Relaxed structures: Pm-3m ScF3(100) on C2/m Al2O3(100)

2 cells of ScF3(100) on 2 of Al2O3(100), with [01-1] along [001]; the film is strained by +1.8% and −1.6% in the plane and +0.2% along its normal. The learned potential PET-MAD placed the film on the substrate, for up to three pairs of terminations. DFT then relaxed up to 6 Å on each side of the interface, with the rest of the substrate held and the rest of the film rigid, and the same atoms of each slab alone.

The interface (32 Al, 30 F, 48 O and 10 Sc atoms), relaxed in r2SCAN+rVV10:
120
Lattice="0 5.6097 0 -5.8057 0 0 0 0 56" pbc="T T F"
O -4.354 1.139 6.645
O -1.451 1.139 6.645
O -4.355 4.311 6.67
O -1.452 4.311 6.67
Al -2.902 5.534 6.903
Al 0 5.534 6.903
Al -4.354 2.719 7.483
Al -1.451 2.719 7.483
O -5.805 2.703 8.498
O -2.902 2.703 8.498
O -5.805 5.559 8.722
O -2.902 5.559 8.722
Al -4.354 5.522 9.689
Al -1.451 5.522 9.689
Al -5.805 2.798 10.38
Al -2.902 2.798 10.38
O -4.354 3.965 10.473
O -1.451 3.965 10.473
O -4.353 1.454 10.578
O -1.451 1.454 10.578
O -2.903 2.636 12.326
O 0 2.636 12.326
O -2.903 0.106 12.454
O 0 0.106 12.454
Al -4.354 1.284 12.496
Al -1.451 1.284 12.496
Al -2.903 4.162 13.264
Al 0 4.162 13.264
O -4.354 4.113 14.246
O -1.451 4.113 14.246
O -4.354 1.406 14.355
O -1.451 1.406 14.355
Al -2.903 1.357 15.336
Al 0 1.357 15.336
Al -4.354 4.235 16.105
Al -1.451 4.235 16.105
O -2.903 5.413 16.146
O 0 5.413 16.146
O -2.903 2.883 16.274
O 0 2.883 16.274
O -4.354 4.061 18.028
O -1.451 4.061 18.028
O -4.354 1.531 18.156
O -1.451 1.531 18.156
Al -2.903 2.709 18.198
Al 0 2.709 18.198
Al -4.354 5.587 18.966
Al -1.451 5.587 18.966
O -2.903 5.538 19.948
O 0 5.538 19.948
O -2.903 2.831 20.056
O 0 2.831 20.056
Al -4.354 2.782 21.038
Al -1.451 2.782 21.038
Al -2.903 0.05 21.806
Al 0 0.05 21.806
O -4.354 1.228 21.848
O -1.451 1.228 21.848
O -4.354 4.308 21.976
O -1.451 4.308 21.976
O -5.801 5.484 23.732
O -2.913 5.484 23.736
O -5.803 2.964 23.849
O -2.915 2.963 23.858
Al -4.359 4.14 23.921
Al -1.455 4.132 23.915
Al -5.794 1.41 24.643
Al -2.927 1.407 24.653
O -1.453 1.365 25.585
O -4.365 1.366 25.659
O -4.365 4.239 25.808
O -1.454 4.238 25.777
Al -2.9 4.217 26.791
Al -0.018 4.207 26.8
Al -1.463 1.401 27.382
Al -4.357 1.399 27.54
O -2.87 2.649 27.627
O -0.043 2.631 27.622
O -0.06 0.133 27.724
O -2.874 0.161 27.658
F -4.337 1.456 29.406
F -2.306 3.56 30.908
F -2.224 0.775 31.036
F -5.192 3.595 31.002
Sc -3.778 2.12 31.097
Sc -0.841 4.952 31.146
F -5.274 0.716 31.588
F -3.693 2.187 33.117
F -1.02 4.74 33.089
F -5.26 0.66 35.113
F -2.357 0.66 35.113
Sc -3.809 2.062 35.113
F -5.26 3.465 35.113
F -2.357 3.465 35.113
Sc -0.906 4.867 35.113
F -3.809 2.062 37.132
F -0.906 4.867 37.132
F -5.26 0.66 39.152
F -2.357 0.66 39.152
Sc -3.809 2.062 39.152
F -5.26 3.465 39.152
F -2.357 3.465 39.152
Sc -0.906 4.867 39.152
F -3.809 2.062 41.172
F -0.906 4.867 41.172
F -5.26 0.66 43.192
F -2.357 0.66 43.192
Sc -3.809 2.062 43.192
F -5.26 3.465 43.192
F -2.357 3.465 43.192
Sc -0.906 4.867 43.192
F -3.803 2.062 45.184
F -0.91 4.87 45.213
Sc -3.808 2.06 47.108
F -5.22 0.686 47.301
F -2.396 0.689 47.33
F -5.224 3.428 47.312
F -2.403 3.441 47.321
Sc -0.906 4.864 47.404
F -0.885 4.875 49.234

The strained slab of Pm-3m ScF3(100) alone (30 F and 10 Sc atoms), relaxed in r2SCAN+rVV10:
40
Lattice="0 5.6097 0 -5.8057 0 0 0 0 33.6" pbc="T T F"
F -3.84 2.105 6.746
F -2.401 0.542 8.614
F -5.368 0.593 8.6
Sc -3.86 2.008 8.577
F -2.338 3.401 8.715
F -5.334 3.451 8.689
Sc -0.958 4.812 8.83
F -3.869 1.994 10.73
F -0.95 4.872 10.754
F -5.318 0.617 12.753
F -2.415 0.617 12.753
Sc -3.866 2.019 12.753
F -5.318 3.421 12.753
F -2.415 3.421 12.753
Sc -0.963 4.824 12.753
F -3.866 2.019 14.773
F -0.963 4.824 14.773
F -5.318 0.617 16.792
F -2.415 0.617 16.792
Sc -3.866 2.019 16.792
F -5.318 3.421 16.792
F -2.415 3.421 16.792
Sc -0.963 4.824 16.792
F -3.866 2.019 18.812
F -0.963 4.824 18.812
F -5.318 0.617 20.832
F -2.415 0.617 20.832
Sc -3.866 2.019 20.832
F -5.318 3.421 20.832
F -2.415 3.421 20.832
Sc -0.963 4.824 20.832
F -3.861 2.019 22.824
F -0.968 4.827 22.853
Sc -3.866 2.017 24.747
F -5.278 0.643 24.941
F -2.454 0.646 24.97
F -5.282 3.385 24.952
F -2.46 3.397 24.961
Sc -0.963 4.821 25.044
F -0.942 4.832 26.874
